Relaxed structures from a DFT study of interstitial H near the interface of nitrided SiO2 on the polar faces of 4H-SiC

They can include metastable forms and reference structures, such as a clean host or a free molecule. Learned potentials proposed many of the starting structures, and made any amorphous part.

A periodic cell (C83H4N13O62Si122, charge -2, net moment 1 μB), relaxed in r2SCAN:
284
Lattice="11.0972 0 0 -0.4268 11.089 0 -0.4669 -0.38 26.8402" pbc="T T T"
C 7.989 0.701 0.545
C 2.02 2.062 0.72
C 3.284 7.293 0.706
C 0.204 7.949 0.698
C 10.123 2.947 0.804
C 6.339 6.519 0.766
N 4.998 1.389 0.919
C 1.214 5.058 0.869
N 8.369 8.792 0.896
N 5.4 9.565 0.863
N 2.447 10.253 0.946
N 10.542 10.971 0.904
N 7.087 3.609 0.975
N 4.188 4.291 0.979
N 9.248 5.827 1.007
Si 9.724 1.144 1.314
Si 5.024 7.857 1.286
Si 1.991 8.553 1.344
Si 10.042 9.291 1.308
Si 7.091 10.022 1.266
Si 1.571 0.325 1.374
Si 6.68 1.893 1.364
Si 3.753 2.593 1.369
Si 0.756 3.336 1.435
Si 8.773 4.134 1.445
Si 5.84 4.782 1.446
Si 2.94 5.522 1.438
Si 8.048 7.082 1.414
Si 4.147 10.765 1.374
Si -0.161 6.247 1.479
C 9.68 1.136 3.22
C 4.99 7.778 3.203
C 1.989 8.501 3.238
C 10.124 9.241 3.218
C 7.128 10.034 3.191
C 1.575 0.385 3.257
C 6.706 1.864 3.252
C 3.708 2.595 3.264
C 0.743 3.337 3.302
C 8.829 4.091 3.308
C 5.851 4.834 3.309
C 2.876 5.567 3.304
C -0.125 6.292 3.328
C 7.975 7.057 3.285
C 4.139 10.739 3.256
Si 6.274 0.145 3.868
Si 3.284 0.872 3.896
Si 0.298 1.605 3.893
Si 8.403 2.358 3.889
Si 5.424 3.094 3.905
Si 2.452 3.832 3.923
Si 10.543 4.566 3.927
Si 7.555 5.329 3.925
Si 4.579 6.066 3.909
Si 1.586 6.791 3.909
Si 9.686 7.542 3.912
Si 6.703 8.302 3.862
Si 3.707 9.014 3.864
Si 0.721 9.746 3.88
Si 8.838 10.488 3.853
C 6.279 0.14 5.776
C 3.292 0.878 5.794
C 0.304 1.613 5.789
C 8.416 2.353 5.786
C 5.428 3.095 5.795
C 2.447 3.838 5.808
C 10.552 4.571 5.811
C 7.56 5.325 5.809
C 4.576 6.067 5.799
C 1.589 6.795 5.804
C 9.693 7.539 5.801
C 6.697 8.285 5.769
C 3.715 9.007 5.772
C 0.731 9.745 5.781
C 8.841 10.488 5.76
Si 1.585 0.381 6.414
Si 9.693 1.119 6.406
Si 6.708 1.861 6.409
Si 3.722 2.602 6.427
Si 0.737 3.339 6.425
Si 8.837 4.083 6.415
Si 5.85 4.827 6.42
Si 2.871 5.566 6.428
Si -0.122 6.304 6.422
Si 7.98 7.054 6.416
Si 4.996 7.787 6.416
Si 2.012 8.519 6.42
Si 10.12 9.265 6.412
Si 7.131 10.002 6.401
Si 4.145 10.732 6.409
C 1.587 0.382 8.301
C 9.693 1.118 8.29
C 6.703 1.865 8.294
C 3.719 2.606 8.313
C 0.734 3.343 8.307
C 8.832 4.088 8.292
C 5.842 4.827 8.305
C 2.866 5.563 8.314
C -0.125 6.308 8.305
C 7.979 7.052 8.306
C 4.991 7.781 8.308
C 2.01 8.519 8.316
C 10.12 9.27 8.302
C 7.128 9.998 8.293
C 4.141 10.729 8.305
Si -0.115 -0.097 8.947
Si 7.984 0.634 8.93
Si 4.997 1.367 8.936
Si 2.014 2.101 8.944
Si 10.11 2.848 8.91
Si 7.122 3.594 8.923
Si 1.157 5.079 8.941
Si 9.264 5.814 8.93
Si 6.271 6.551 8.94
Si 0.296 8.035 8.944
Si 8.414 8.78 8.935
Si 5.423 9.499 8.942
Si 4.141 4.332 8.957
Si 3.286 7.283 8.961
Si 2.432 10.242 8.958
C -0.104 -0.085 10.842
C 7.984 0.638 10.812
C 4.993 1.362 10.822
C 2.014 2.103 10.829
C 10.101 2.854 10.772
C 7.117 3.597 10.803
C 1.151 5.086 10.825
C 9.262 5.818 10.821
C 6.274 6.549 10.835
C 0.285 8.042 10.838
C 8.418 8.79 10.828
C 5.42 9.484 10.839
C 4.142 4.332 10.86
C 3.278 7.271 10.866
C 2.429 10.234 10.861
Si 6.7 1.872 11.431
Si 0.706 3.341 11.39
Si 8.834 4.077 11.41
Si 7.987 7.061 11.431
Si 7.124 10.01 11.45
Si 1.596 0.4 11.539
Si 9.707 1.148 11.461
Si 3.716 2.595 11.47
Si 5.858 4.825 11.471
Si 2.845 5.541 11.518
Si -0.129 6.313 11.469
Si 4.986 7.755 11.49
Si 1.988 8.504 11.485
Si 10.124 9.3 11.473
Si 4.146 10.725 11.458
C 0.698 3.356 13.189
C 9.713 1.169 13.311
C 6.698 1.887 13.302
C 3.74 2.592 13.343
C 8.816 4.078 13.283
C 7.993 7.078 13.299
C 7.124 10.011 13.337
C 4.169 10.698 13.345
C 5.889 4.841 13.389
C 2.84 5.501 13.446
C -0.149 6.343 13.376
C 4.978 7.726 13.413
C 1.976 8.479 13.373
C 10.121 9.341 13.385
C 1.644 0.392 13.473
Si 10.545 4.549 13.84
Si 6.28 0.161 13.936
Si 8.432 2.361 13.893
Si 7.632 5.35 13.906
Si 9.673 7.626 13.937
Si 3.695 8.981 13.922
Si 8.818 10.588 13.93
Si 3.366 0.874 13.984
Si 5.441 3.123 13.973
Si 2.344 3.694 14.012
Si 6.701 8.281 13.965
Si 4.552 5.975 14.055
Si 1.562 6.724 14.065
Si 0.736 9.757 14.065
Si 0.458 1.745 14.199
H 6.717 8.27 15.448
O 8.407 2.22 15.546
C 1.613 2.884 15.533
O 7.963 5.454 15.525
O 3.719 0.905 15.611
O 3.505 8.919 15.551
O 8.573 10.739 15.579
N 6.348 0.413 15.688
N 5.394 3.104 15.747
O 4.583 5.7 15.706
N 9.539 7.762 15.665
N 0.759 9.427 15.823
H 0.814 3.507 15.949
N 1.621 6.784 15.86
Si 7.968 0.778 16.172
Si 5.101 1.457 16.279
H 2.172 2.44 16.345
Si 2.144 8.423 16.28
Si 9.008 6.308 16.418
Si 5.03 4.495 16.719
Si -0.6 8.777 16.691
O 10.358 5.434 16.789
Si 0.62 6.258 17.191
O 6.147 5.167 17.71
O 8.231 6.788 17.732
O 0.049 7.696 17.737
O 7.956 0.898 17.761
O 2.612 8.401 17.814
O 9.778 9.693 17.825
O 4.935 1.516 17.904
O 3.956 3.941 17.851
Si 6.891 6.356 18.502
O 1.188 5.672 18.624
Si 4.029 2.588 18.745
O 5.965 7.68 18.679
O 0.29 0.666 18.83
O 2.543 1.988 18.962
Si 10.023 10.478 19.208
Si 7.643 0.399 19.251
Si 2.484 8.856 19.34
O 2.08 10.421 19.345
O 6.049 10.352 19.297
Si 1.738 0.744 19.555
Si 5.553 8.851 19.72
O 9.015 -0.237 19.784
O 7.45 5.83 19.922
Si 0.697 6.393 20.028
O 3.964 8.799 19.982
O 7.421 1.738 20.13
O 10.153 6.233 20.122
O 1.453 7.851 20.103
O 4.641 2.795 20.221
O -0.368 9.817 20.554
Si 8.813 5.53 20.741
O 8.932 3.899 20.848
O 6.244 8.466 21.123
O 1.443 0.864 21.161
Si 7.926 2.715 21.331
O 1.194 5.668 21.396
Si 5.137 2.615 21.744
Si 0.221 10.682 21.821
O 6.556 3.39 21.898
O 5.457 1.075 22.156
O 8.57 6.128 22.214
O 7.611 10.431 22.156
O 8.659 1.845 22.488
Si 6.617 9.212 22.491
O 10.535 0.063 22.759
O 3.992 3.119 22.752
O 1.268 9.913 22.792
Si 8.979 0.339 23.002
Si 1.29 5.789 23.002
O 5.318 9.81 23.237
O 2.337 6.933 23.448
O 7.344 8.16 23.432
Si 5.293 0.238 23.535
O 1.839 4.377 23.534
Si 7.73 6.605 23.49
O 6.394 5.707 23.664
O -0.103 6.123 23.736
O 3.728 0.231 23.854
Si 3.186 3.662 24.038
Si 2.042 10.369 24.154
O 8.63 0.015 24.564
O 4.586 7.319 24.67
O 6.154 0.861 24.773
O 4.2 4.683 24.772
Si 5.295 5.867 24.833
O 8.636 6.534 24.802
Si 2.991 7.53 24.795
O 2.584 9.07 24.919
O 1.509 0.143 25.111
O 2.641 2.535 25.058
Si 10.124 6.049 25.107
O -0.057 2.158 25.204
O 8.274 2.366 25.34
Si 7.613 0.862 25.53
O 9.978 4.465 25.451
Si 1.418 1.657 25.694
Si 9.734 2.909 25.835
O 2.526 6.713 26.119
O -0.293 7.148 26.119
O 6.124 5.876 26.207
H 0.793 4.685 26.62

A periodic cell (C83H4N13O62Si122, charge -1), relaxed in r2SCAN:
284
Lattice="11.0972 0 0 -0.4268 11.089 0 -0.4669 -0.38 26.8402" pbc="T T T"
C 7.989 0.701 0.543
C 2.031 2.059 0.713
C 3.289 7.288 0.697
C 0.21 7.947 0.69
C 10.133 2.938 0.798
C 6.344 6.514 0.757
N 5.008 1.377 0.924
C 1.218 5.057 0.865
N 8.379 8.784 0.888
N 5.409 9.565 0.867
N 2.452 10.248 0.941
N 10.547 10.969 0.898
N 7.099 3.607 0.972
N 4.197 4.284 0.973
N 9.254 5.822 1.006
Si 9.732 1.134 1.312
Si 5.031 7.852 1.285
Si 1.996 8.55 1.337
Si 10.049 9.287 1.303
Si 7.108 10.006 1.258
Si 1.58 0.324 1.365
Si 6.684 1.902 1.355
Si 3.761 2.588 1.367
Si 0.767 3.332 1.43
Si 8.781 4.135 1.436
Si 5.846 4.776 1.441
Si 2.947 5.514 1.431
Si 8.053 7.074 1.409
Si 4.142 10.757 1.365
Si -0.155 6.248 1.472
C 9.688 1.133 3.214
C 6.714 1.855 3.243
C 4.997 7.771 3.198
C 1.994 8.496 3.231
C 10.129 9.238 3.214
C 7.134 10.027 3.185
C 4.144 10.732 3.248
C 1.581 0.378 3.251
C 3.715 2.591 3.259
C 0.749 3.333 3.294
C 8.836 4.086 3.3
C 5.86 4.827 3.304
C 2.885 5.563 3.295
C -0.116 6.285 3.32
C 7.985 7.054 3.28
Si 6.28 0.138 3.88
Si 3.289 0.869 3.896
Si 0.304 1.605 3.893
Si 8.412 2.352 3.895
Si 5.428 3.088 3.903
Si 2.456 3.828 3.92
Si 10.552 4.56 3.932
Si 7.562 5.325 3.929
Si 4.585 6.061 3.91
Si 1.594 6.785 3.915
Si 9.695 7.536 3.914
Si 6.704 8.295 3.862
Si 3.713 9.004 3.866
Si 0.725 9.739 3.881
Si 8.842 10.487 3.853
C 6.279 0.134 5.775
C 3.292 0.872 5.786
C 0.305 1.609 5.782
C 8.418 2.349 5.784
C 5.432 3.091 5.787
C 2.45 3.834 5.799
C 10.555 4.567 5.808
C 7.565 5.319 5.806
C 4.581 6.06 5.793
C 1.591 6.79 5.801
C 9.696 7.534 5.798
C 6.701 8.279 5.765
C 3.713 9 5.768
C 0.731 9.739 5.776
C 8.842 10.481 5.758
Si 1.586 0.374 6.412
Si 9.697 1.113 6.408
Si 6.71 1.857 6.412
Si 3.726 2.598 6.421
Si 0.741 3.335 6.425
Si 8.842 4.079 6.422
Si 5.856 4.822 6.423
Si 2.876 5.561 6.429
Si -0.12 6.299 6.427
Si 7.985 7.046 6.423
Si 4.999 7.782 6.416
Si 2.009 8.514 6.426
Si 10.123 9.257 6.42
Si 7.133 9.996 6.405
Si 4.142 10.725 6.41
C 1.588 0.374 8.29
C 9.7 1.112 8.286
C 6.71 1.86 8.288
C 3.729 2.602 8.295
C 0.744 3.338 8.301
C 8.841 4.082 8.294
C 5.854 4.821 8.3
C 2.875 5.562 8.304
C -0.123 6.3 8.303
C 7.988 7.043 8.31
C 4.999 7.777 8.298
C 2.004 8.514 8.317
C 10.125 9.258 8.309
C 7.132 9.992 8.291
C 4.138 10.721 8.297
Si -0.11 -0.107 8.947
Si 7.989 0.629 8.926
Si 5.001 1.359 8.926
Si 2.028 2.091 8.928
Si 10.121 2.843 8.914
Si 7.134 3.588 8.93
Si 1.167 5.08 8.937
Si 9.275 5.803 8.946
Si 6.277 6.546 8.943
Si 8.417 8.771 8.942
Si 5.422 9.496 8.94
Si 4.151 4.328 8.951
Si 3.292 7.287 8.954
Si 0.296 8.015 8.967
Si 2.428 10.238 8.962
C -0.107 -0.102 10.844
C 7.988 0.631 10.808
C 4.997 1.353 10.794
C 2.041 2.083 10.797
C 10.129 2.844 10.774
C 7.138 3.589 10.81
C 4.161 4.333 10.84
C 1.173 5.09 10.808
C 9.275 5.799 10.841
C 6.282 6.547 10.833
C 3.287 7.289 10.837
C 8.418 8.779 10.832
C 5.416 9.488 10.833
C 0.28 8.005 10.876
C 2.414 10.235 10.87
Si 9.702 1.136 11.434
Si 6.692 1.862 11.417
Si 0.772 3.342 11.356
Si 8.858 4.058 11.437
Si 7.995 7.047 11.443
Si 7.118 10.001 11.446
Si 1.583 0.404 11.534
Si 3.73 2.603 11.462
Si 5.871 4.82 11.472
Si 2.873 5.556 11.5
Si -0.118 6.258 11.533
Si 4.989 7.759 11.484
Si 1.989 8.493 11.494
Si 10.122 9.277 11.487
Si 4.136 10.73 11.453
C 0.815 3.339 13.123
C 9.687 1.146 13.3
C 6.676 1.862 13.277
C 3.766 2.597 13.305
C 8.859 4.035 13.319
C 8.005 7.06 13.307
C 7.101 10.007 13.33
C 4.115 10.715 13.338
C 5.915 4.835 13.381
C 2.893 5.567 13.362
C 4.987 7.746 13.402
C 1.964 8.478 13.378
C 10.111 9.31 13.395
C 1.566 0.425 13.53
C -0.138 6.223 13.499
Si 6.23 0.153 13.926
Si 8.37 2.337 13.889
Si 7.662 5.325 13.916
Si 3.683 8.987 13.921
Si 8.788 10.548 13.934
Si 3.323 0.925 13.996
Si 0.252 1.806 13.99
Si 5.436 3.115 13.959
Si 10.624 4.315 13.999
Si 4.574 5.993 14.027
Si 9.687 7.578 13.971
Si 6.704 8.27 13.964
Si 2.445 3.809 14.095
Si 1.594 6.699 14.087
Si 0.723 9.746 14.077
H 6.717 8.267 15.446
O 8.257 2.17 15.525
C -0.184 2.998 15.454
O 7.994 5.442 15.532
O 3.617 0.97 15.626
O 3.501 8.95 15.55
O 8.532 10.738 15.574
N 6.254 0.377 15.678
N 5.384 3.102 15.731
O 4.612 5.728 15.677
N 9.514 7.785 15.686
N 0.747 9.436 15.83
H 0.756 3.274 15.927
N 1.655 6.807 15.875
Si 7.869 0.729 16.169
H 10.171 2.8 16.212
Si 5.034 1.472 16.271
Si 2.149 8.448 16.291
Si 9 6.326 16.439
Si 4.994 4.5 16.69
Si -0.604 8.779 16.706
O 10.371 5.471 16.753
Si 0.641 6.269 17.186
O 6.119 5.159 17.695
O 0.059 7.701 17.742
O 7.895 0.858 17.753
O 3.922 3.949 17.828
O 8.213 6.777 17.751
O 2.611 8.449 17.825
O 9.764 9.693 17.833
O 4.895 1.522 17.896
Si 6.862 6.333 18.504
O 1.185 5.671 18.622
Si 3.996 2.605 18.732
O 5.943 7.661 18.694
O 0.282 0.662 18.83
O 2.514 2.008 18.973
Si 10.009 10.481 19.213
Si 7.615 0.385 19.259
O 6.031 10.332 19.328
Si 2.472 8.868 19.36
O 2.077 10.436 19.391
Si 1.724 0.757 19.568
Si 5.534 8.828 19.738
O 9.002 -0.223 19.784
O 7.431 5.801 19.921
Si 0.687 6.392 20.021
O 3.947 8.784 20.01
O 7.402 1.735 20.125
O 10.143 6.222 20.115
O 1.434 7.854 20.104
O 4.625 2.808 20.207
O -0.386 9.819 20.562
Si 8.802 5.521 20.734
O 8.928 3.891 20.855
O 6.229 8.438 21.142
O 1.412 0.879 21.172
Si 7.915 2.709 21.325
O 1.189 5.665 21.39
Si 5.126 2.618 21.724
Si 0.207 10.684 21.823
O 6.546 3.386 21.895
O 5.439 1.075 22.145
O 8.566 6.132 22.206
O 7.604 10.415 22.152
O 8.643 1.833 22.485
Si 6.608 9.201 22.496
O 3.988 3.12 22.745
O 10.527 0.052 22.777
O 1.261 9.912 22.79
Si 8.969 0.328 22.992
Si 1.293 5.785 22.991
O 5.316 9.813 23.246
O 2.348 6.922 23.444
Si 5.283 0.242 23.524
O 1.833 4.374 23.539
Si 7.728 6.604 23.482
O 7.334 8.158 23.451
O 6.394 5.701 23.662
O -0.097 6.127 23.733
O 3.722 0.228 23.86
Si 3.186 3.662 24.028
Si 2.037 10.361 24.147
O 8.617 0.011 24.561
O 4.591 7.318 24.692
O 6.139 0.872 24.77
O 4.197 4.682 24.774
Si 5.297 5.861 24.827
O 8.635 6.526 24.799
Si 2.993 7.526 24.788
O 2.575 9.062 24.921
O 1.51 0.133 25.119
O 2.648 2.535 25.06
Si 10.125 6.049 25.093
O -0.051 2.158 25.206
O 8.273 2.365 25.345
Si 7.6 0.864 25.509
O 9.984 4.466 25.458
Si 1.427 1.653 25.679
Si 9.736 2.908 25.822
O 2.527 6.707 26.118
O -0.293 7.145 26.117
O 6.13 5.861 26.205
H 0.795 4.684 26.615

A periodic cell (C83H4N13O62Si122, charge -1), relaxed in r2SCAN:
284
Lattice="11.0972 0 0 -0.4268 11.089 0 -0.4669 -0.38 26.8402" pbc="T T T"
C 7.987 0.699 0.546
C 2.029 2.056 0.712
C 3.288 7.284 0.696
C 0.209 7.942 0.687
C 10.132 2.936 0.799
C 6.341 6.509 0.756
N 5.007 1.372 0.925
C 1.218 5.053 0.865
N 8.377 8.779 0.887
N 5.408 9.559 0.866
N 2.451 10.243 0.941
N 10.545 10.965 0.898
N 7.097 3.603 0.974
N 4.196 4.279 0.972
N 9.252 5.817 1.006
Si 9.731 1.13 1.312
Si 5.029 7.846 1.285
Si 1.995 8.545 1.337
Si 10.048 9.282 1.301
Si 7.106 10.001 1.258
Si 1.579 0.319 1.363
Si 6.682 1.898 1.357
Si 3.76 2.583 1.367
Si 0.766 3.327 1.43
Si 8.779 4.13 1.438
Si 5.844 4.771 1.442
Si 2.947 5.509 1.43
Si 8.051 7.069 1.407
Si 4.141 10.752 1.365
Si -0.156 6.243 1.469
C 1.581 0.373 3.249
C 9.687 1.128 3.214
C 6.713 1.851 3.244
C 4.996 7.764 3.198
C 1.994 8.489 3.23
C 10.129 9.231 3.212
C 7.133 10.021 3.184
C 4.145 10.726 3.248
C 3.714 2.585 3.26
C 0.748 3.327 3.294
C 8.835 4.081 3.301
C 5.859 4.821 3.305
C 2.885 5.556 3.295
C -0.116 6.279 3.318
C 7.984 7.048 3.279
Si 6.28 0.133 3.88
Si 3.29 0.863 3.895
Si 0.303 1.598 3.892
Si 8.411 2.346 3.896
Si 5.427 3.082 3.905
Si 2.455 3.821 3.921
Si 10.551 4.553 3.931
Si 7.561 5.319 3.93
Si 4.585 6.053 3.913
Si 1.594 6.777 3.914
Si 9.695 7.529 3.912
Si 6.703 8.288 3.862
Si 3.714 8.998 3.866
Si 0.725 9.733 3.878
Si 8.841 10.481 3.85
C 6.282 0.13 5.775
C 3.294 0.866 5.785
C 0.304 1.6 5.779
C 8.416 2.343 5.785
C 5.431 3.085 5.79
C 2.449 3.824 5.802
C 10.553 4.558 5.808
C 7.563 5.312 5.808
C 4.581 6.051 5.798
C 1.591 6.779 5.8
C 9.696 7.524 5.796
C 6.701 8.27 5.765
C 3.717 8.995 5.768
C 0.732 9.73 5.771
C 8.842 10.473 5.753
Si 1.587 0.366 6.407
Si 9.695 1.105 6.405
Si 6.709 1.853 6.418
Si 3.727 2.59 6.423
Si 0.739 3.325 6.425
Si 8.841 4.072 6.423
Si 5.856 4.813 6.43
Si 2.874 5.55 6.431
Si -0.12 6.29 6.427
Si 7.985 7.038 6.424
Si 5 7.774 6.417
Si 2.012 8.504 6.419
Si 10.123 9.248 6.412
Si 7.133 9.987 6.402
Si 4.148 10.722 6.41
C 1.592 0.364 8.283
C 9.694 1.102 8.281
C 6.708 1.859 8.299
C 3.729 2.594 8.3
C 0.74 3.325 8.301
C 8.841 4.075 8.295
C 5.856 4.81 8.315
C 2.874 5.547 8.311
C -0.121 6.289 8.305
C 7.989 7.032 8.311
C 4.999 7.766 8.301
C 2.011 8.501 8.305
C 10.126 9.248 8.296
C 7.132 9.981 8.285
C 4.149 10.721 8.296
Si -0.11 -0.117 8.935
Si 7.981 0.617 8.924
Si 5 1.36 8.941
Si 2.028 2.08 8.926
Si 10.113 2.832 8.91
Si 1.163 5.062 8.942
Si 6.279 6.538 8.948
Si 8.418 8.763 8.937
Si 5.424 9.486 8.938
Si 2.44 10.224 8.944
Si 7.145 3.584 8.951
Si 4.152 4.316 8.96
Si 9.275 5.793 8.95
Si 3.292 7.272 8.952
Si 0.301 8.011 8.951
C -0.104 -0.113 10.819
C 7.971 0.617 10.794
C 4.996 1.364 10.83
C 2.039 2.069 10.793
C 10.108 2.826 10.768
C 7.16 3.591 10.847
C 1.162 5.057 10.82
C 9.282 5.793 10.848
C 6.283 6.538 10.84
C 3.287 7.265 10.844
C 0.291 8.009 10.85
C 8.419 8.77 10.825
C 5.416 9.474 10.831
C 2.439 10.215 10.828
C 4.161 4.321 10.86
Si 9.694 1.111 11.426
Si 6.709 1.861 11.443
Si 0.73 3.284 11.355
Si 7.999 7.042 11.444
Si 7.118 9.991 11.443
Si 4.141 10.72 11.449
Si 1.598 0.37 11.505
Si 3.71 2.596 11.482
Si 8.893 4.059 11.49
Si 5.88 4.814 11.489
Si 2.86 5.544 11.491
Si -0.11 6.276 11.507
Si 4.99 7.746 11.487
Si 1.998 8.495 11.474
Si 10.126 9.276 11.467
C 0.737 3.228 13.123
C 9.655 1.102 13.252
C 6.7 1.882 13.309
C 8.009 7.055 13.306
C 7.093 9.987 13.325
C 4.143 10.718 13.334
C 1.624 0.348 13.397
C 3.711 2.619 13.386
C 8.947 4.059 13.431
C 5.923 4.83 13.4
C 2.859 5.535 13.389
C -0.108 6.286 13.437
C 4.975 7.724 13.409
C 1.987 8.484 13.355
C 10.116 9.311 13.369
Si 6.255 0.157 13.934
Si 8.441 2.334 13.926
Si 2.29 3.802 13.937
Si 7.679 5.331 13.949
Si 3.693 8.995 13.917
Si 8.78 10.535 13.92
Si 3.314 0.88 13.983
Si 5.443 3.119 13.99
Si -0.281 4.456 14.024
Si 4.565 5.97 14.04
Si 9.69 7.598 13.953
Si 6.699 8.258 13.964
Si 0.735 9.748 14.035
Si 0.259 1.577 14.102
Si 1.595 6.76 14.073
H 6.705 8.256 15.446
C 1.175 4.073 15.461
O 3.499 8.985 15.543
O 3.622 0.964 15.616
O 8.376 2.168 15.566
O 7.918 5.515 15.569
O 8.513 10.698 15.562
N 6.283 0.399 15.684
O 4.547 5.679 15.687
N 9.503 7.832 15.665
N 5.38 3.099 15.758
N 0.742 9.494 15.797
H 0.842 3.12 15.869
N 1.627 6.893 15.852
Si 7.913 0.731 16.179
Si 5.038 1.455 16.279
H 1.569 4.655 16.294
Si 2.132 8.515 16.283
Si 8.941 6.411 16.45
Si 5.013 4.498 16.721
Si -0.611 8.845 16.676
O 10.286 5.533 16.778
Si 0.594 6.313 17.153
O 6.114 5.19 17.712
O 8.147 6.899 17.747
O 0.044 7.758 17.712
O 7.899 0.842 17.765
O 3.923 3.943 17.835
O 2.602 8.509 17.816
O 9.776 9.756 17.817
O 4.87 1.506 17.902
Si 6.834 6.384 18.52
O 1.155 5.718 18.591
Si 3.987 2.596 18.743
O 5.869 7.672 18.73
O 0.234 0.726 18.88
O 2.492 2.041 18.991
Si 9.994 10.51 19.22
Si 7.603 0.381 19.269
O 5.998 10.35 19.344
Si 2.438 8.911 19.353
O 2.033 10.476 19.377
Si 1.689 0.797 19.588
O 8.973 -0.26 19.799
Si 5.486 8.856 19.765
O 7.429 5.83 19.915
Si 0.67 6.421 20.002
O 3.9 8.834 20.034
O 7.408 1.739 20.127
O 10.129 6.244 20.106
O 1.406 7.886 20.087
O 4.632 2.796 20.209
O -0.391 9.842 20.562
Si 8.795 5.537 20.73
O 8.918 3.907 20.85
O 1.406 0.898 21.199
O 6.187 8.458 21.164
Si 7.917 2.716 21.324
O 1.182 5.694 21.37
Si 5.129 2.611 21.729
Si 0.2 10.694 21.831
O 6.546 3.386 21.898
O 5.443 1.071 22.156
O 8.56 6.144 22.204
O 7.583 10.428 22.166
O 8.65 1.843 22.484
Si 6.593 9.211 22.516
O 3.987 3.114 22.744
O 10.516 0.045 22.789
O 1.256 9.916 22.791
Si 8.96 0.335 22.997
Si 1.289 5.794 22.973
O 5.31 9.817 23.285
O 2.343 6.927 23.44
Si 5.277 0.249 23.541
O 1.832 4.378 23.507
Si 7.725 6.609 23.483
O 7.333 8.163 23.455
O 6.391 5.705 23.66
O -0.099 6.127 23.725
O 3.713 0.237 23.866
Si 3.177 3.665 24.017
Si 2.033 10.364 24.148
O 8.607 0.021 24.566
O 4.587 7.319 24.691
O 6.129 0.889 24.784
O 4.187 4.685 24.765
Si 5.291 5.861 24.824
O 8.634 6.524 24.797
Si 2.989 7.527 24.786
O 2.573 9.064 24.92
O 1.504 0.133 25.122
O 2.633 2.546 25.053
Si 10.126 6.048 25.088
O -0.059 2.155 25.206
O 8.266 2.374 25.35
Si 7.593 0.873 25.516
O 9.987 4.466 25.457
Si 1.421 1.654 25.677
Si 9.733 2.91 25.823
O 2.524 6.707 26.116
O -0.292 7.143 26.114
O 6.123 5.854 26.203
H 0.795 4.679 26.615
